Relaxed structures from a DFT study of these cases:
- an O vacancy with added NH near the interface of HfO2/SiO2 on Si0.75Ge0.25(001) strained to Si
- an O vacancy near the interface of HfO2/SiO2 on Si0.75Ge0.25(001) strained to Si

They can include metastable forms and reference structures, such as a clean host or a free molecule. Learned potentials proposed many of the starting structures, and made any amorphous part.

A periodic cell (Ge22H5Hf33NO129Si100), relaxed in HSE06:
290
Lattice="10.8885 0 0 0 10.8885 0 1.0626 -0.3853 38.1647" pbc="T T T"
O 2.848 2.759 0.103
Si 4.05 3.855 0.237
O 8.318 8.135 0.152
Si 9.482 9.267 0.214
Si 1.601 1.742 0.34
Si 2.003 7.064 0.298
Si 4.072 9.391 0.292
Si 7.209 6.983 0.414
Si 7.5 1.8 0.505
Si 9.136 3.563 0.506
Si 0.249 8.137 1.51
Si 8.517 0.048 1.643
Ge 2.831 0.055 1.558
Si 5.677 2.772 1.624
Si 3.072 5.506 1.64
Ge 5.588 8.18 1.641
Ge 8.303 5.388 1.747
Ge 0.067 2.749 1.773
Si 4.298 1.373 2.95
Ge 1.559 4.213 2.998
Si 9.814 6.788 2.967
Si 1.521 9.519 2.981
Ge 7.022 9.614 2.976
Si 6.915 4.089 3.145
Si 4.336 6.8 3.117
Si 9.767 1.287 3.182
Si 5.616 0.04 4.379
Ge 2.932 2.737 4.36
Si 8.348 2.711 4.429
Si 0.203 5.505 4.438
Si 2.915 8.197 4.372
Ge 8.406 8.158 4.35
Si 5.65 5.47 4.521
Si 0.26 10.84 4.476
Si 1.59 1.367 5.805
Si 6.978 1.367 5.754
Si 4.258 4.103 5.789
Si 9.736 4.094 5.778
Si 7.043 6.83 5.825
Si 1.569 6.852 5.755
Si 4.288 9.546 5.769
Si 9.744 9.517 5.778
Ge 8.358 0.003 7.136
Ge 5.613 2.714 7.145
Si 2.97 0.042 7.162
Si 0.21 2.731 7.157
Ge 2.906 5.481 7.162
Si 8.412 5.472 7.166
Ge 11.074 8.145 7.171
Si 5.659 8.195 7.164
Si 9.74 1.37 8.523
Si 1.542 4.102 8.546
Ge 7.002 4.121 8.534
Si 4.318 6.82 8.542
Ge 1.576 9.567 8.54
Si 4.293 1.366 8.587
Si 9.725 6.795 8.596
Si 7.009 9.536 8.559
Si 5.692 0.024 9.932
Si 11.04 0.001 9.904
Ge 8.36 2.701 9.943
Si 2.947 2.79 9.895
Si 11.095 5.443 9.944
Si 5.631 5.467 9.935
Si 8.364 8.184 9.933
Ge 2.967 8.176 9.958
Si 1.554 1.392 11.127
Si 4.307 4.113 11.345
Si 9.707 4.108 11.282
Si 1.556 6.805 11.319
Si 6.984 6.831 11.269
Si 9.698 9.544 11.341
Si 4.384 9.557 11.295
Si 7 1.347 11.388
Ge 2.962 0.106 12.505
Ge 11.057 2.649 12.546
Si 2.978 5.536 12.686
Ge 8.329 5.477 12.673
Si 11.089 8.176 12.674
Si 8.339 -0.022 12.778
Si 5.658 2.735 12.752
Ge 5.699 8.179 12.753
Ge 1.569 4.072 13.871
Si 1.65 9.582 13.864
Si 4.293 1.33 14.073
Si 9.765 1.305 14.065
Si 6.982 4.113 14.142
Si 9.73 6.842 14.069
Si 4.244 6.89 14.177
Ge 7.067 9.518 14.338
Si 2.638 2.498 15.224
Si 10.909 5.201 15.213
Si 0.553 0.159 15.291
Si 8.699 2.967 15.302
Si 3.279 8.76 15.327
Si 5.072 10.405 15.373
Si 5.825 5.733 15.465
Si 8.285 7.845 15.647
O 1.565 1.368 15.708
O 9.813 4.088 15.772
N 7.035 6.77 16.119
H 0.776 5.81 16.326
O 8.14 2.211 16.64
O 3.033 3.288 16.583
O 11.23 10.234 16.705
H 5.298 -0.063 16.786
O 5.056 5.304 16.849
O 2.517 8.646 16.808
H 6.84 6.915 17.104
O 8.987 8.149 17.118
Si 1.323 9.354 17.669
Si 7.838 2.704 18.147
Si 2.551 3.369 18.12
O 6.421 3.484 18.088
O 1.034 3.971 18.225
O 10.037 5.931 18.155
Si 5.267 4.596 18.274
Si 9.838 7.525 18.357
O 11.287 8.236 18.385
O 9.185 3.497 18.621
O 2.639 1.896 18.743
O 3.781 4.198 18.808
Si 10.474 4.498 18.792
O 2.004 10.25 18.83
O 7.494 1.466 19.101
O 5.926 5.553 19.414
Si 2.054 0.738 19.68
O 9.045 7.767 19.78
O 11.426 1.213 20.037
O 6.645 10.067 20.127
Si 7.519 0.534 20.404
O 10.69 4.719 20.365
O 9.103 0.227 20.635
Si 6.363 5.187 20.939
O 2.913 0.58 21.03
Si 10.374 1.008 21.217
O 7.802 4.533 21.231
Si 9.193 7.987 21.381
Hf 5.979 8.795 21.459
O 5.256 4.169 21.578
O 6.358 6.659 21.635
O 7.041 1.211 21.781
O 3.228 5.765 21.827
O 10.345 8.944 21.794
O 10.022 2.402 22.045
Hf 9.692 4.452 21.978
O 4.135 8.231 22.034
O 9.302 6.567 22.215
O 7.838 8.55 22.189
O 2.839 3.151 22.33
Si 3.87 4.375 22.347
O 1.541 7.707 22.32
O 11.038 0.276 22.502
Si 3.002 7.194 22.532
O 5.397 10.262 22.736
Hf 3.125 1.038 22.936
O 11.26 4.797 23.302
Hf 0.69 9.238 23.302
O 2.587 9.961 23.448
Hf 7.564 6.631 23.47
Hf 6.565 0.851 23.677
O 4.879 1.94 23.732
O 1.574 1.822 23.881
O 3.828 4.607 24.002
O 6.455 5.01 23.977
Hf 10.426 1.546 24.109
O 8.839 4.863 24.095
O 8.393 1.985 24.152
O 3.339 7.216 24.204
O 5.868 7.608 24.189
Hf 1.832 3.832 24.33
Hf 4.432 9.197 24.288
O 11.446 7.829 24.827
Hf 10.411 6.03 24.881
O 8.711 7.433 24.931
O 10.631 10.617 24.897
O 6.213 10.155 25.048
Hf 5.03 5.92 25.144
O 3.705 0.332 25.229
Hf 7.485 3.608 25.169
O 10.993 3.066 25.417
O 1.364 5.485 25.606
O 6.564 1.678 25.681
Hf 4.527 2.189 25.867
O 2.704 3.008 26.047
O 5.573 4.009 26.085
Hf 2.145 7.314 26.169
O 3.7 8.773 26.186
O 6.685 6.269 26.483
O 3.743 6.023 26.664
O 8.602 9.763 26.675
O 9.775 5.994 26.757
Hf 6.82 -0.247 26.909
Hf 8.293 7.577 26.933
Hf 10.52 10.425 26.95
O 1.451 0.772 27.018
O 1.274 9.12 27.033
O 7.975 3.752 27.064
Hf 3.013 10.468 27.073
O 9.923 1.454 27.202
Hf 0.929 2.709 27.316
O 4.685 0.897 27.506
O 6.498 8.822 27.718
Hf 6.502 4.917 28.051
O 1.932 6.896 28.224
O 9.969 7.929 28.174
O 7.254 1.137 28.336
O 10.378 3.912 28.356
Hf 8.865 2.497 28.536
O 2.235 3.78 28.476
O 4.902 3.677 28.622
Hf 3.371 5.465 28.649
O 8.017 6.172 28.698
Hf 9.949 5.856 28.9
O 5.21 6.395 29.001
O 2.765 9.712 29.034
O 10.614 10.323 29.028
Hf 0.824 8.506 29.135
Hf 5.589 1.878 29.358
O 0.914 1.865 29.518
Hf 5.764 8.331 29.548
O 7.291 3.463 29.565
O 5.4 10.481 29.806
O 3.725 1.504 30.055
O 11.056 6.932 30.268
O 9.259 1.865 30.423
Hf 2.351 2.966 30.359
O 2.89 5.099 30.532
O 7.375 8.211 30.533
Hf 10.886 0.48 30.74
Hf 3.606 10.363 30.682
O 9.538 4.64 30.913
O 0.895 9.352 31.042
O 4.411 8.479 31.054
O 5.85 2.49 31.401
Hf 7.923 3.234 31.555
O 1.942 0.838 31.759
O 1.06 3.68 31.82
Si 10.58 4.487 32.126
Si 7.711 8.403 32.098
O 3.507 3.381 32.219
O 7.072 4.916 32.244
Hf 11.158 7.858 32.301
O 9.876 0.093 32.435
O 2.397 7.207 32.417
O 9.169 7.841 32.356
O 7.465 9.947 32.48
Hf 2.514 5.18 32.614
Si 4.826 2.592 32.67
O 7.812 1.701 32.791
O 11.239 5.804 32.77
O 6.507 7.585 32.914
O 3.211 9.833 32.857
O 4.248 1.112 33.033
Si 8.409 0.242 33.085
Si 2.74 0.467 33.148
O 4.733 5.947 33.101
Hf 4.055 7.946 33.12
O 9.774 3.576 33.235
Si 6.38 5.935 33.251
O 5.425 3.301 34.01
O 11.185 8.704 34.095
O 1.919 0.776 34.464
O 2.442 5.194 34.575
O 8.264 0.057 34.707
O 7.188 5.838 34.663
Si 9.985 3.42 34.894
O 3.42 7.602 34.975
O 11.51 2.872 35.238
O 8.798 2.486 35.424
O 9.628 4.894 35.435
O 9.265 7.449 35.409
O 3.486 2.518 35.493
Si 5.11 2.776 35.537
Si 10.759 8.123 35.529
Si 1.955 1.943 35.598
Si 8.488 6.048 35.626
Si 2.446 6.441 35.599
Si 7.807 1.228 35.719
O 6.197 1.553 35.662
O 11.829 6.969 35.882
O 5.442 3.762 36.794
O 10.815 9.19 36.782
O 1.869 1.245 37.054
O 2.85 5.868 37.068
O 7.87 5.98 37.123
O 8.116 0.769 37.226
H 10.688 3.611 37.35
H 5.787 9.581 37.252
O 4.016 7.916 37.984
